Relaxed structures: In0.5Al0.0625Ga0.4375As/Al0.3125Ga0.6875As0.9375Sb0.0625 on InP(001)

Each layer is strained to the substrate's lattice, and an alloy is one quasirandom cell.

A superlattice of the two layers (Al10As46Ga24In14Sb2), relaxed in r2SCAN:
96
Lattice="8.3226 0 0 0 8.3226 0 0 0 34.0339" pbc="T T T"
Ga 4.144 4.094 0.75
In 0.022 4.17 0.709
In 0.027 8.31 0.713
In 4.142 0.082 0.812
As 6.148 4.13 2.142
As 2.18 4.219 2.225
As 6.274 0.02 2.28
As 2.058 8.238 2.363
Ga 2.123 6.189 3.718
In 6.205 6.194 3.738
In 2.094 2.11 3.785
In 6.225 2.121 3.795
As 0.111 6.124 5.135
As 4.053 6.233 5.248
As 0.001 2.186 5.314
As 4.155 2.072 5.38
Ga 0.04 4.207 6.659
Ga 4.129 4.19 6.655
In 0.033 8.268 6.663
Ga 4.12 8.28 6.667
As 6.242 4.274 7.953
As 2.088 4.168 8.059
As 6.13 8.212 8.062
As 2.186 8.321 8.168
Al 6.206 6.206 9.449
Ga 2.12 2.121 9.467
In 6.205 2.118 9.457
Ga 2.118 6.208 9.457
As 8.321 6.238 10.723
As 0.109 2.079 10.846
As 4.16 6.128 10.847
As 4.051 2.193 10.971
In 4.119 8.279 12.349
In 0.036 4.202 12.354
Ga 4.111 4.209 12.377
In 0.048 8.276 12.351
As 6.14 4.173 13.75
As 6.242 8.318 13.835
As 2.168 4.282 13.888
As 2.087 8.198 13.974
In 2.114 2.1 15.347
In 6.206 2.108 15.338
Ga 2.1 6.217 15.411
In 6.222 6.22 15.366
As 0.084 6.223 16.837
As 8.319 2.094 16.856
As 4.076 6.237 16.888
As 4.164 2.084 16.958
Al 0.015 0.012 18.165
Ga 0.015 4.147 18.198
Al 4.146 4.174 18.25
Al 4.146 8.308 18.242
As 6.271 8.319 19.53
As 2.05 0.021 19.565
As 2.058 4.145 19.586
As 6.266 4.166 19.551
Ga 6.256 2.078 20.924
Al 1.966 6.248 20.877
Ga 6.345 6.246 20.889
Ga 2.067 2.079 20.964
As 4.169 2.079 22.305
As 8.315 2.08 22.318
As 0 6.244 22.334
Sb 4.162 6.242 22.307
Ga 8.318 0.011 23.688
Ga 4.169 0.09 23.746
Ga 4.169 4.07 23.745
Ga 8.318 4.151 23.687
As 2.07 0.02 25.064
As 6.256 0.017 25.075
As 2.069 4.143 25.066
As 6.256 4.146 25.076
Ga 2.066 2.081 26.43
Ga 6.259 2.081 26.427
Ga 2.079 6.244 26.407
Al 6.243 6.244 26.41
As 4.165 2.081 27.769
As 8.321 2.072 27.775
As 4.165 6.247 27.767
As 8.319 6.251 27.773
Al 0 0.018 29.133
Al 4.162 0.006 29.117
Ga 8.321 4.142 29.097
Al 4.161 4.161 29.108
As 2.07 4.152 30.439
As 2.085 0.026 30.464
As 6.237 0.025 30.475
As 6.252 4.148 30.451
Ga 2.09 2.103 31.846
Al 1.997 6.239 31.758
Ga 6.308 6.237 31.781
Ga 6.229 2.1 31.876
As 0.017 2.08 33.184
As 0.003 6.243 33.152
Sb 4.155 6.177 33.244
As 4.14 2.163 33.264
